Relaxed point defects in ZnK2S2 (Ibam)

Each is one defect in a periodic cell, named by the atoms that it adds and removes. Nearby atoms may have rearranged, and its site needn't be the most stable one. Unless it was free, the lattice is the bulk crystal's, which may come from another functional.

S in place of one Zn atom (K20S21Zn9, charge +2), loosely relaxed in r2SCAN:
50
Lattice="3.3495 -6.3295 9.2576 3.3495 6.3295 9.2576 -10.0485 -6.3295 3.0859" pbc="T T T"
S -0.001 -0.007 1.55
K -5.519 -4.473 3.084
K -2.324 -1.91 3.158
Zn 0.021 -0.001 4.742
S -8.823 -7.574 6.118
S -1.249 -1.291 6.138
S -4.598 -5.045 6.164
K -1.159 -4.496 6.16
K -4.48 -1.853 6.195
S 1.274 1.301 6.152
K -7.696 -4.415 6.265
Zn -3.349 -6.336 7.713
Zn 0.006 0.004 7.727
K 0.999 -4.431 9.164
K -2.216 -1.854 9.23
S 1.265 -1.293 9.244
S -1.249 1.29 9.242
K -7.743 -8.174 9.343
S -4.594 -7.641 9.266
S -2.103 -5.043 9.262
K -5.536 -4.492 9.267
S -5.442 -1.285 9.284
K 2.247 1.799 9.263
S 2.115 5.048 9.271
Zn -3.352 -6.331 10.806
Zn -0.006 -0.005 10.791
S 2.201 -5.054 12.272
K -1.18 -4.47 12.341
K -4.376 -1.913 12.252
K 2.226 -1.785 12.321
S -1.252 -1.295 12.326
S 1.259 1.292 12.328
K 4.453 1.802 12.332
S -5.535 -11.399 12.425
K -5.573 -8.12 12.367
S -2.097 -7.623 12.356
S -4.609 -5.04 12.356
Zn -3.342 -6.333 13.892
Zn 0.002 -0.002 13.877
K 4.396 -1.846 15.345
S -4.615 -7.616 15.44
S -2.102 -5.035 15.442
K -2.155 -1.864 15.414
S 1.245 -1.309 15.417
S 5.432 1.304 15.445
K 1.078 -4.471 15.506
Zn -3.352 -6.324 16.959
K -1.083 -4.477 18.446
K 2.163 -1.863 18.522
Zn -3.379 -6.342 19.951

S in place of one Zn atom (K20S21Zn9, charge +3, atomic moments summing to 0.6 μB), relaxed in r2SCAN:
50
Lattice="3.3495 -6.3295 9.2576 3.3495 6.3295 9.2576 -10.0485 -6.3295 3.0859" pbc="T T T"
S -0.003 0.007 1.542
K -5.465 -4.475 3.082
K -2.395 -1.95 3.215
Zn 0.012 0.015 4.753
S -8.891 -7.504 5.973
S -1.236 -1.291 6.109
S 1.279 1.301 6.119
S -4.575 -5.046 6.152
K -1.182 -4.503 6.159
K -4.492 -1.85 6.21
K -7.625 -4.367 6.296
Zn -3.349 -6.337 7.713
Zn 0.015 0.006 7.717
K 0.93 -4.375 9.138
K -2.205 -1.851 9.213
S 1.28 -1.281 9.227
S -1.234 1.293 9.225
S -4.596 -7.651 9.263
S -2.122 -5.046 9.274
K -5.515 -4.501 9.266
S -5.456 -1.289 9.314
K 2.266 1.776 9.262
K -7.716 -8.174 9.366
S 2.203 5.125 9.43
Zn -3.372 -6.343 10.814
Zn 0.005 -0.004 10.775
S 2.211 -5.103 12.181
K -4.3 -1.957 12.202
K -1.229 -4.475 12.343
K 2.221 -1.771 12.308
S -1.221 -1.307 12.309
S 1.268 1.289 12.316
K 4.436 1.782 12.335
K -5.572 -8.105 12.376
S -2.128 -7.636 12.371
S -4.619 -5.044 12.367
S -5.556 -11.46 12.529
Zn -3.354 -6.334 13.906
Zn 0.023 -0.014 13.869
K 4.362 -1.845 15.315
K -2.102 -1.87 15.398
S 1.245 -1.321 15.42
S -4.63 -7.606 15.456
S -2.118 -5.033 15.458
K 1.053 -4.467 15.53
S 5.424 1.301 15.483
Zn -3.364 -6.323 16.968
K -1.058 -4.471 18.412
K 2.108 -1.871 18.539
Zn -3.371 -6.332 19.932

S in place of one Zn atom (K20S21Zn9, charge +1, atomic moments summing to 0.6 μB), loosely relaxed in r2SCAN:
50
Lattice="3.3495 -6.3295 9.2576 3.3495 6.3295 9.2576 -10.0485 -6.3295 3.0859" pbc="T T T"
S 0.188 0.413 1.555
K -2.034 -1.8 2.923
K -5.526 -4.366 3.093
Zn 0.22 -0.185 4.783
K -1.177 -4.456 6.122
K -4.429 -1.857 6.139
S -1.312 -1.251 6.139
S -4.583 -5.024 6.195
S 1.283 1.259 6.244
S -8.64 -7.809 6.445
K -7.647 -4.508 6.375
Zn -3.349 -6.345 7.718
Zn -0.032 -0.042 7.752
S 1.963 4.871 9.016
K 0.991 -4.599 9.15
S -2.107 -5.037 9.244
S -1.314 1.269 9.249
S -4.558 -7.661 9.301
K -5.523 -4.472 9.321
K -2.266 -1.87 9.271
S 1.168 -1.363 9.302
S -5.398 -1.271 9.263
K 2.203 1.773 9.265
K -7.691 -8.282 9.439
Zn -3.297 -6.346 10.808
Zn -0.088 -0.005 10.809
S 2.481 -4.866 12.226
S -5.801 -11.13 12.315
S -1.954 -7.546 12.337
K -1.222 -4.364 12.333
K 2.253 -1.678 12.31
S 1.195 1.317 12.323
K -5.64 -7.982 12.378
S -4.561 -5.023 12.354
S -1.407 -1.216 12.355
K -4.655 -1.839 12.467
Zn -3.279 -6.334 13.877
Zn -0.06 0.005 13.873
K 4.33 -1.926 15.273
S -4.556 -7.672 15.378
S -2.054 -5.053 15.433
K -5.584 -4.566 15.417
S 1.201 -1.322 15.379
S 5.392 1.239 15.353
K 1.131 -4.508 15.474
K -2.174 -1.884 15.473
Zn -3.331 -6.373 16.929
K -1.132 -4.52 18.457
K 2.184 -1.895 18.477
Zn -3.559 -6.518 19.901

K in place of one S atom (K21S19Zn10, charge +1), relaxed in r2SCAN:
50
Lattice="3.3495 -6.3295 9.2576 3.3495 6.3295 9.2576 -10.0485 -6.3295 3.0859" pbc="T T T"
Zn 0.166 0.122 1.213
K -2.15 -1.91 2.95
Zn 0.026 -0.074 4.474
S -8.687 -7.551 5.992
S -1.206 -1.411 6.03
S -4.578 -5.126 6.138
S 1.195 1.245 6.102
K -1.072 -4.595 6.166
K -4.407 -1.946 6.166
K -7.734 -4.542 6.267
Zn -0.023 -0.138 7.613
Zn -3.374 -6.413 7.718
K 1.936 2.005 9.041
K -7.798 -8.155 9.191
S -4.643 -7.748 9.239
K 0.954 -4.645 9.207
K -2.239 -1.972 9.206
S 1.204 -1.487 9.163
S -1.231 1.14 9.215
S 1.965 5.006 9.205
S -2.173 -5.144 9.283
K -5.564 -4.528 9.273
S -5.393 -1.315 9.366
K 3.401 -0.202 10.669
Zn -3.411 -6.488 10.806
Zn 0.013 -0.182 10.751
K -5.392 -9.038 12.06
S 2.117 -5.166 12.172
S -2.185 -7.838 12.337
S -4.534 -5.094 12.345
K -1.135 -4.661 12.306
K -4.421 -1.982 12.31
S -1.202 -1.437 12.332
S 1.273 1.169 12.31
K -2.063 1.684 12.314
K 2.05 -2.193 12.585
Zn -3.333 -6.482 13.89
Zn 0.031 -0.115 13.895
K 1.168 -4.617 15.343
S -2.054 -5.179 15.4
K -2.174 -1.949 15.383
S -4.569 -7.717 15.504
K 4.528 -1.789 15.473
S 1.253 -1.392 15.469
K -5.279 -4.289 15.621
Zn -3.272 -6.416 17.055
K -1.003 -4.604 18.303
K 2.16 -1.949 18.511
S -4.415 -5.001 18.592
Zn -3.164 -6.217 20.303

K in place of one S atom (K21S19Zn10, charge +3), relaxed in r2SCAN:
50
Lattice="3.3495 -6.3295 9.2576 3.3495 6.3295 9.2576 -10.0485 -6.3295 3.0859" pbc="T T T"
Zn -0.166 -0.372 1.734
K -2.433 -1.95 3.247
Zn 0.081 -0.065 4.603
S -8.533 -7.484 6.05
S -4.561 -5.07 6.134
K -1.076 -4.6 6.126
S -1.113 -1.433 6.073
S 1.255 1.259 6.141
K -4.374 -1.934 6.165
K -7.652 -4.513 6.341
Zn -3.341 -6.373 7.669
Zn 0.024 -0.114 7.66
K 1.985 2.009 9.057
S -4.58 -7.718 9.191
S -2.085 -5.134 9.231
K 1.014 -4.594 9.178
K -5.535 -4.549 9.243
K -2.133 -1.98 9.183
S 1.291 -1.415 9.228
S -5.26 -1.318 9.236
S -1.22 1.196 9.178
S 2.22 5.079 9.18
K -7.73 -8.136 9.255
Zn -3.344 -6.417 10.729
Zn -0.012 -0.083 10.737
K 3.373 -0.091 10.924
K -5.348 -8.527 12.083
S -2.171 -7.773 12.285
S -4.608 -5.157 12.311
S 2.07 -5.226 12.26
K -1.195 -4.578 12.284
K -4.406 -2.039 12.272
S -1.281 -1.334 12.288
S 1.19 1.288 12.306
K -2.051 1.777 12.296
K 1.776 -2.246 12.438
Zn -3.307 -6.451 13.844
Zn -0.005 -0.046 13.864
K 4.28 -1.929 15.194
S -2.044 -5.133 15.341
K 1.155 -4.633 15.387
K -2.075 -1.923 15.364
S 1.221 -1.387 15.385
S -4.491 -7.748 15.457
K -5.194 -4.197 15.584
Zn -3.23 -6.409 16.91
K -0.981 -4.535 18.236
S -4.405 -5.026 18.534
K 2.191 -1.925 18.452
Zn -3.475 -6.673 19.747

K in place of one S atom (K21S19Zn10, charge -1), relaxed in r2SCAN:
50
Lattice="3.3495 -6.3295 9.2576 3.3495 6.3295 9.2576 -10.0485 -6.3295 3.0859" pbc="T T T"
Zn 0.511 0.562 1.529
K -2.006 -1.759 3.006
K -5.403 -4.555 3.153
Zn 0.038 -0.087 4.705
K -4.432 -1.886 6.079
S -4.537 -5.135 6.191
K -1.249 -4.569 6.154
K 2.005 -2.39 6.151
S -1.271 -1.384 6.263
S -8.777 -7.769 6.377
S 1.411 1.066 6.422
K -7.594 -4.608 6.662
Zn -3.336 -6.489 7.717
Zn -0.018 -0.183 7.82
S -5.398 -1.358 9.062
S -2.082 -5.155 9.234
K -5.301 -4.391 9.214
S 2.151 5.107 9.247
S -4.58 -7.768 9.287
K -2.288 -1.965 9.312
S -1.211 1.213 9.329
K 1.069 -4.734 9.431
S 1.042 -1.618 9.417
K 1.911 2.099 9.447
Zn -3.284 -6.434 10.795
Zn -0.05 -0.174 10.892
K -6.599 -6.756 11.277
S -2.009 -7.722 12.277
S -4.469 -4.975 12.274
K -4.773 -1.706 12.3
K -1.1 -4.48 12.387
K 2.389 -1.926 12.427
S -1.428 -1.335 12.404
S 1.222 1.154 12.372
K -5.064 -9.309 12.459
S 2.046 -5.027 12.646
Zn -3.347 -6.449 13.793
Zn -0.012 -0.197 13.917
S 5.009 0.961 15.066
S -4.546 -7.837 15.221
S -2.155 -5.123 15.342
K -5.604 -4.572 15.252
K -2.344 -1.93 15.431
K 1.097 -4.616 15.517
S 1.218 -1.476 15.456
K 4.656 -1.996 15.566
Zn -3.434 -6.457 16.91
K -0.963 -4.633 18.173
K 2.325 -1.881 18.482
Zn -3.18 -5.676 20.071

K in place of one S atom (K21S19Zn10, charge -3, atomic moments summing to 0.9 μB), loosely relaxed in r2SCAN:
50
Lattice="3.3495 -6.3295 9.2576 3.3495 6.3295 9.2576 -10.0485 -6.3295 3.0859" pbc="T T T"
K -1.884 -1.65 2.85
K -5.335 -4.413 3.172
Zn 0.025 -0.156 4.759
K -8.019 -4.794 6.143
K -1.243 -4.54 6.126
K -4.462 -1.901 6.108
S -4.545 -5.092 6.197
K 1.836 -2.582 6.344
S -1.365 -1.404 6.294
S 1.444 0.937 6.404
S -8.787 -7.953 6.546
Zn -3.248 -6.359 7.711
Zn -0.083 -0.208 7.831
S 1.806 4.743 8.998
K -5.488 -4.481 9.141
S -5.457 -1.479 9.06
S -1.943 -5.009 9.205
S -4.404 -7.632 9.292
S -1.279 1.194 9.321
K -2.399 -1.909 9.42
K 1.9 1.851 9.423
S 0.924 -1.615 9.463
K 1.405 -4.831 9.706
Zn -3.133 -6.207 10.775
Zn -0.15 -0.171 10.925
K -6.642 -6.932 11.207
Zn -5.392 -11.312 12.229
S -1.727 -7.357 12.331
S -4.517 -4.997 12.295
K 2.46 -1.901 12.266
K -4.536 -8.552 12.385
S 1.225 1.139 12.366
K -0.923 -4.317 12.473
S -1.486 -1.298 12.478
K -4.982 -1.725 12.585
S 2.131 -4.918 12.854
Zn -3.192 -6.231 13.879
Zn -0.031 -0.183 13.924
S 4.948 0.791 15.109
S -4.417 -7.745 15.24
K -5.62 -4.66 15.316
K 4.447 -2.222 15.311
S 1.221 -1.44 15.435
S -2.138 -4.973 15.5
K 1.028 -4.605 15.649
K -2.343 -1.818 15.587
Zn -3.414 -6.484 16.96
K -1.139 -4.666 18.491
K 2.154 -1.951 18.49
Zn -3.518 -6.271 20.041

K in place of one S atom (K21S19Zn10, charge +2, atomic moments summing to 0.4 μB), relaxed in r2SCAN:
50
Lattice="3.3495 -6.3295 9.2576 3.3495 6.3295 9.2576 -10.0485 -6.3295 3.0859" pbc="T T T"
Zn -0.021 -0.139 1.46
K -2.295 -1.945 3.061
Zn 0.032 -0.076 4.528
S -8.641 -7.544 6.021
S -1.191 -1.414 6.04
S -4.56 -5.105 6.138
S 1.209 1.254 6.105
K -1.08 -4.589 6.168
K -4.408 -1.94 6.179
K -7.708 -4.537 6.271
Zn -0.009 -0.126 7.62
Zn -3.358 -6.397 7.707
K 1.982 1.988 9.042
K -7.769 -8.14 9.204
S -4.618 -7.734 9.226
K 0.968 -4.606 9.208
K -2.189 -1.972 9.199
S 1.234 -1.463 9.164
S -1.209 1.167 9.206
S 2.046 5.028 9.193
S -2.142 -5.137 9.273
K -5.556 -4.542 9.259
S -5.351 -1.323 9.333
K 3.403 -0.206 10.734
Zn 0.025 -0.15 10.742
Zn -3.394 -6.454 10.79
K -5.357 -8.896 12.041
S 2.083 -5.195 12.206
S -2.191 -7.818 12.33
S -4.559 -5.107 12.345
K -1.169 -4.63 12.311
K -4.368 -1.987 12.305
S -1.197 -1.405 12.32
S 1.279 1.196 12.307
K -2.026 1.714 12.31
K 1.964 -2.214 12.551
Zn -3.332 -6.472 13.887
Zn 0.036 -0.089 13.892
S -2.054 -5.161 15.389
K 1.154 -4.617 15.372
K -2.125 -1.943 15.384
K 4.425 -1.845 15.385
S -4.544 -7.723 15.517
S 1.254 -1.39 15.452
K -5.288 -4.279 15.612
Zn -3.257 -6.402 17.013
K -0.985 -4.584 18.29
K 2.15 -1.94 18.5
S -4.41 -5.005 18.594
Zn -3.319 -6.435 20.072

K in place of one S atom (K21S19Zn10, charge -2, atomic moments summing to 0.4 μB), loosely relaxed in r2SCAN:
50
Lattice="3.3495 -6.3295 9.2576 3.3495 6.3295 9.2576 -10.0485 -6.3295 3.0859" pbc="T T T"
K -1.873 -1.634 2.857
K -5.288 -4.384 3.202
Zn 0.054 -0.129 4.732
K -7.942 -4.781 6.149
K -1.256 -4.551 6.141
K -4.447 -1.91 6.126
S -4.577 -5.118 6.23
K 1.837 -2.524 6.296
S -1.351 -1.389 6.26
S 1.423 0.953 6.427
S -8.764 -7.907 6.493
Zn -3.285 -6.4 7.728
Zn -0.107 -0.212 7.833
S 1.857 4.785 9.001
S -5.462 -1.459 9.08
S -1.991 -5.036 9.199
K -5.489 -4.477 9.18
S -4.427 -7.693 9.339
S -1.316 1.2 9.333
K -2.396 -1.932 9.408
K 1.857 1.884 9.438
S 0.892 -1.615 9.462
K 1.332 -4.811 9.634
Zn -3.137 -6.227 10.795
Zn -0.173 -0.172 10.934
K -6.669 -6.913 11.246
Zn -5.406 -11.354 12.195
K 4.42 1.687 12.232
S -1.722 -7.376 12.336
S -4.515 -5.027 12.314
K 2.448 -1.853 12.285
K -4.527 -8.546 12.393
S 1.2 1.144 12.38
K -0.905 -4.322 12.472
S -1.51 -1.295 12.483
K -4.939 -1.796 12.559
S 2.207 -4.891 12.76
Zn -3.179 -6.242 13.893
Zn -0.053 -0.192 13.94
S 4.983 0.827 15.126
S -4.416 -7.764 15.239
K 4.442 -2.209 15.302
S 1.207 -1.443 15.449
S -2.106 -4.997 15.513
K 1.073 -4.601 15.59
K -2.338 -1.854 15.577
Zn -3.414 -6.481 16.945
K -1.153 -4.684 18.537
K 2.187 -1.927 18.477
Zn -3.525 -6.314 20.008

K in place of one S atom (K21S19Zn10, charge -4, atomic moments summing to 0.5 μB), loosely relaxed in r2SCAN:
50
Lattice="3.3495 -6.3295 9.2576 3.3495 6.3295 9.2576 -10.0485 -6.3295 3.0859" pbc="T T T"
K -2.01 -1.825 3.03
K -5.243 -4.469 3.163
S 1.174 -1.519 3.292
Zn -0.067 -0.115 4.681
K 1.575 -2.356 6.114
K -4.501 -1.943 6.057
S -4.492 -5.131 6.194
K -8.03 -4.741 6.242
K -1.14 -4.565 6.22
S -1.427 -1.379 6.281
S 1.365 0.973 6.354
Zn -3.197 -6.388 7.714
Zn -0.098 -0.227 7.836
S -5.377 -1.561 8.955
K -5.489 -4.539 9.1
S -4.378 -7.68 9.222
S -1.956 -5.029 9.259
S 1.668 4.496 9.31
S 0.928 -1.665 9.442
S -1.209 1.14 9.367
K -2.369 -1.943 9.468
K 1.993 1.642 9.452
K 1.348 -5.161 9.736
Zn -6.654 -10.584 10.743
Zn -3.205 -6.281 10.757
K -6.691 -7.08 11.018
Zn -0.086 -0.252 10.958
Zn -5.137 -11.469 12.336
S -1.856 -7.459 12.331
S -4.63 -5.09 12.262
K 2.44 -1.988 12.273
K -5.318 -1.762 12.317
K -4.684 -8.671 12.414
K -1.021 -4.404 12.412
S 1.292 1.084 12.422
S -1.397 -1.366 12.531
S 1.981 -4.956 12.825
Zn -3.269 -6.286 13.867
Zn 0.056 -0.234 13.965
S 5.167 1.012 15.196
S -4.498 -7.707 15.292
K -5.585 -4.613 15.341
S -2.133 -4.999 15.417
K -2.418 -1.829 15.547
S 1.388 -1.408 15.473
K 1.084 -4.538 15.641
K 4.707 -2.007 15.578
Zn -3.363 -6.464 17.004
K -0.9 -4.884 18.312
K 2.074 -2.072 18.551

K in place of one Zn atom (K21S20Zn9, charge -1), relaxed in r2SCAN:
50
Lattice="3.3495 -6.3295 9.2576 3.3495 6.3295 9.2576 -10.0485 -6.3295 3.0859" pbc="T T T"
K -0.006 0.015 1.542
K -5.607 -4.42 3.044
K -2.184 -1.787 3.151
Zn 0.023 -0.028 4.768
K -1.108 -4.476 6.135
K -4.459 -1.835 6.134
S -4.64 -4.993 6.18
K -7.836 -4.566 6.259
S -1.292 -1.323 6.307
S 1.351 1.217 6.307
S -8.637 -7.798 6.603
Zn -3.349 -6.272 7.713
Zn 0.025 -0.036 7.782
S 1.937 4.862 8.822
S -5.403 -1.321 9.12
S -2.058 -4.991 9.245
K 1.133 -4.561 9.158
S -4.552 -7.591 9.255
K -5.587 -4.472 9.289
K -2.24 -1.833 9.293
S -1.23 1.29 9.307
K 2.219 1.829 9.295
S 1.247 -1.349 9.361
K -7.719 -8.278 9.456
Zn -3.299 -6.29 10.783
Zn -0.013 0.001 10.851
S -5.327 -11.197 11.876
K -5.548 -8.149 12.308
S -2.02 -7.574 12.309
S -4.587 -5.003 12.311
K -4.514 -1.784 12.279
K -1.091 -4.42 12.382
K 2.202 -1.822 12.378
S -1.328 -1.246 12.373
S 1.238 1.327 12.372
S 1.975 -4.867 12.811
Zn -3.334 -6.327 13.832
Zn -0.049 0.037 13.9
K 4.37 -1.951 15.219
S -4.591 -7.683 15.322
S 5.355 1.221 15.291
S -2.118 -5.039 15.376
K -5.568 -4.504 15.387
S 1.206 -1.26 15.429
K -2.222 -1.849 15.473
K 1.074 -4.473 15.636
Zn -3.373 -6.367 16.9
K -1.077 -4.474 18.307
K 2.222 -1.848 18.468
Zn -3.372 -6.359 19.915

Zn in place of one S atom (K20S19Zn11, charge +2), relaxed in r2SCAN:
50
Lattice="3.3495 -6.3295 9.2576 3.3495 6.3295 9.2576 -10.0485 -6.3295 3.0859" pbc="T T T"
Zn -0.178 -0.253 1.78
K -5.381 -4.408 3.065
K -2.372 -1.92 3.253
Zn 0.059 0.024 4.657
S -8.676 -7.573 6.148
S -1.214 -1.276 6.12
S -4.574 -5.002 6.164
K -1.153 -4.485 6.176
K -4.45 -1.828 6.2
S 1.301 1.297 6.183
K -7.696 -4.444 6.334
Zn -3.369 -6.326 7.721
Zn 0.02 -0.001 7.709
K -2.168 -1.852 9.23
S 1.245 -1.331 9.248
S -1.215 1.31 9.232
K -7.773 -8.152 9.275
S -4.607 -7.623 9.285
S -2.116 -5.032 9.266
K -5.53 -4.473 9.286
K 0.962 -4.5 9.255
S -5.343 -1.241 9.275
K 2.216 1.829 9.262
S 2.188 5.075 9.257
Zn -3.343 -6.32 10.809
Zn 0.005 -0.012 10.783
Zn -5.576 -11.399 12.32
S 2.178 -4.99 12.28
K -4.409 -1.983 12.337
K 2.202 -1.806 12.312
S -1.296 -1.245 12.327
S 1.273 1.286 12.328
K 4.456 1.862 12.338
K -5.63 -7.97 12.358
S -2.108 -7.611 12.364
S -4.615 -5.037 12.365
K -1.129 -4.45 12.352
Zn -3.335 -6.314 13.9
Zn 0.001 0.004 13.881
K 4.272 -1.921 15.256
S -2.084 -5.02 15.429
K 1.133 -4.493 15.405
K -2.164 -1.84 15.422
S 1.213 -1.309 15.429
S -4.601 -7.603 15.461
S 5.49 1.317 15.491
Zn -3.329 -6.3 16.937
K -1.016 -4.431 18.328
K 2.193 -1.837 18.513
Zn -3.549 -6.601 19.808

Zn in place of one S atom (K20S19Zn11, charge -2), relaxed in r2SCAN:
50
Lattice="3.3495 -6.3295 9.2576 3.3495 6.3295 9.2576 -10.0485 -6.3295 3.0859" pbc="T T T"
Zn 0.095 0.347 1.538
K -2.096 -1.832 3.024
K -5.244 -4.273 3.063
Zn -0.011 -0.017 4.652
K -1.196 -4.484 6.137
K -4.502 -1.812 6.111
S -4.531 -5.034 6.156
K 2.231 -1.987 6.199
S -1.294 -1.339 6.227
S 1.301 1.203 6.224
S -8.821 -7.687 6.298
K -7.699 -4.458 6.311
Zn -3.334 -6.347 7.701
Zn 0.024 -0.104 7.729
S -5.511 -1.399 9.082
S -4.592 -7.608 9.247
S -2.102 -5.008 9.229
K -5.572 -4.508 9.246
S -1.189 1.23 9.247
K 1.06 -4.659 9.257
K -2.347 -1.831 9.287
S 1.259 -1.423 9.29
K 2.186 1.802 9.267
S 1.947 4.897 9.266
Zn -3.32 -6.291 10.783
Zn 0.004 -0.105 10.806
Zn -5.051 -11.21 12.334
K -5.521 -8.154 12.315
S -1.983 -7.454 12.33
S -4.612 -4.983 12.294
K -4.739 -1.72 12.345
S -1.324 -1.295 12.347
S 1.291 1.194 12.335
K 4.436 1.852 12.275
K -1.13 -4.401 12.365
K 2.304 -1.931 12.358
S 1.915 -5.05 12.568
Zn -3.348 -6.267 13.863
Zn 0 -0.075 13.874
S -4.62 -7.592 15.333
S 5.185 1.22 15.264
S -2.144 -4.968 15.429
K -2.325 -1.782 15.406
S 1.241 -1.358 15.434
K 1.091 -4.536 15.507
K 4.546 -1.883 15.504
Zn -3.424 -6.32 16.968
K -1.008 -4.517 18.397
K 2.204 -1.886 18.521
Zn -3.273 -6.035 20.086

Zn in place of one S atom (K20S19Zn11, charge -4), loosely relaxed in r2SCAN:
50
Lattice="3.3495 -6.3295 9.2576 3.3495 6.3295 9.2576 -10.0485 -6.3295 3.0859" pbc="T T T"
Zn 0.279 0.218 1.398
K -2.069 -1.804 3.023
K -5.38 -4.34 3.096
S 1.207 -1.542 3.448
Zn -0.01 -0.064 4.709
S -4.531 -5.046 6.129
K -1.17 -4.428 6.123
K -4.512 -1.838 6.051
K -7.834 -4.431 6.243
S -1.383 -1.299 6.299
S 1.334 1.194 6.253
K 2.286 -2.119 6.363
Zn -3.3 -6.318 7.675
Zn -0.009 -0.054 7.739
S -5.49 -1.499 8.956
S -4.562 -7.577 9.198
S -2.082 -4.968 9.217
K -5.579 -4.536 9.19
K 1.135 -4.634 9.346
K -2.361 -1.793 9.31
S 1.197 -1.356 9.292
S -1.253 1.262 9.273
K 2.199 1.803 9.267
S 1.803 4.803 9.266
Zn -3.295 -6.269 10.754
Zn -0.021 -0.06 10.812
K 2.327 -1.997 12.248
K -4.556 -1.76 12.231
K 4.426 1.794 12.232
Zn -5.181 -10.971 12.335
K -5.628 -7.914 12.282
S -1.964 -7.454 12.3
S -4.551 -4.933 12.266
S 1.274 1.231 12.332
K -1.06 -4.452 12.364
S -1.198 -1.384 12.36
S 1.943 -5.059 12.68
Zn -3.309 -6.255 13.845
Zn 0.047 -0.091 13.871
S 5.127 1.161 15.171
S -4.598 -7.574 15.286
S -2.121 -4.95 15.413
K -2.395 -1.733 15.388
S 1.311 -1.321 15.438
K 4.583 -1.883 15.502
K 1.063 -4.492 15.555
Zn -3.424 -6.347 16.964
K -1.111 -4.526 18.49
K 2.132 -1.908 18.524
Zn -3.231 -6.032 20.24

Zn in place of one S atom (K20S19Zn11, charge -1, atomic moments summing to 0.5 μB), relaxed in r2SCAN:
50
Lattice="3.3495 -6.3295 9.2576 3.3495 6.3295 9.2576 -10.0485 -6.3295 3.0859" pbc="T T T"
Zn 0.102 0.256 1.702
K -2.129 -1.844 3.043
K -5.378 -4.348 3.076
Zn -0.022 -0.02 4.705
K -1.181 -4.478 6.148
K -4.475 -1.82 6.114
S -4.554 -5.036 6.161
K 2.228 -1.976 6.211
S 1.3 1.23 6.236
S -8.843 -7.69 6.317
S -1.286 -1.325 6.258
K -7.699 -4.457 6.355
Zn -3.33 -6.351 7.7
Zn 0.03 -0.067 7.752
S -5.514 -1.388 9.091
S -4.591 -7.619 9.243
S -2.074 -5.026 9.227
K -5.559 -4.514 9.249
K 1.13 -4.608 9.258
K -2.311 -1.838 9.286
S 1.273 -1.377 9.302
S -1.182 1.286 9.268
K 2.196 1.866 9.27
S 2.138 5.053 9.257
Zn -3.316 -6.306 10.77
Zn 0.009 -0.067 10.814
Zn -5.328 -11.283 12.323
K -5.547 -8.113 12.302
S -2.01 -7.521 12.313
S -4.603 -4.999 12.29
S -1.345 -1.262 12.345
S 1.268 1.237 12.346
K 4.432 1.831 12.273
K -1.148 -4.408 12.352
K 2.275 -1.926 12.358
K -4.686 -1.773 12.354
S 1.921 -5.077 12.559
Zn -3.342 -6.296 13.844
Zn -0.003 -0.057 13.881
S -4.625 -7.623 15.315
S 5.223 1.203 15.26
S -2.138 -4.996 15.407
K -2.31 -1.804 15.416
S 1.247 -1.347 15.426
K 1.092 -4.52 15.507
K 4.511 -1.884 15.468
Zn -3.417 -6.341 16.912
K -1.003 -4.492 18.351
K 2.299 -1.82 18.51
Zn -3.269 -6.142 19.907

Zn in place of one S atom (K20S19Zn11, charge -3, atomic moments summing to 0.4 μB), relaxed in r2SCAN:
50
Lattice="3.3495 -6.3295 9.2576 3.3495 6.3295 9.2576 -10.0485 -6.3295 3.0859" pbc="T T T"
Zn 0.171 0.227 1.461
K -2.092 -1.821 3.033
K -5.358 -4.308 3.08
Zn -0.004 -0.045 4.676
S -4.538 -5.034 6.141
K -1.169 -4.459 6.131
K -4.5 -1.828 6.076
S 1.316 1.199 6.242
K -7.787 -4.454 6.254
K 2.253 -2.054 6.292
S -1.329 -1.321 6.262
S -8.824 -7.791 6.413
Zn -3.312 -6.324 7.683
Zn 0 -0.065 7.735
S -5.482 -1.473 9.006
S -4.564 -7.583 9.218
S -2.068 -4.991 9.215
K -5.581 -4.53 9.213
K 1.146 -4.626 9.311
K -2.345 -1.817 9.296
S 1.215 -1.366 9.295
S -1.239 1.254 9.261
K 2.2 1.802 9.271
S 1.867 4.833 9.275
Zn -3.294 -6.276 10.763
Zn -0.02 -0.062 10.811
Zn -5.167 -11.079 12.334
K -5.584 -7.99 12.295
S -1.965 -7.451 12.312
S -4.566 -4.953 12.274
K 2.31 -1.952 12.303
K -4.646 -1.745 12.298
S 1.275 1.226 12.335
K -1.091 -4.423 12.367
S -1.261 -1.33 12.356
S 1.937 -5.056 12.623
Zn -3.321 -6.263 13.851
Zn 0.02 -0.068 13.875
S 5.166 1.177 15.224
S -4.603 -7.58 15.309
K -5.61 -4.514 15.345
S -2.131 -4.965 15.426
K -2.348 -1.763 15.404
S 1.278 -1.333 15.427
K 1.073 -4.513 15.532
K 4.567 -1.892 15.5
Zn -3.412 -6.351 16.973
K -1.086 -4.518 18.458
K 2.169 -1.894 18.519
Zn -3.26 -6.062 20.16
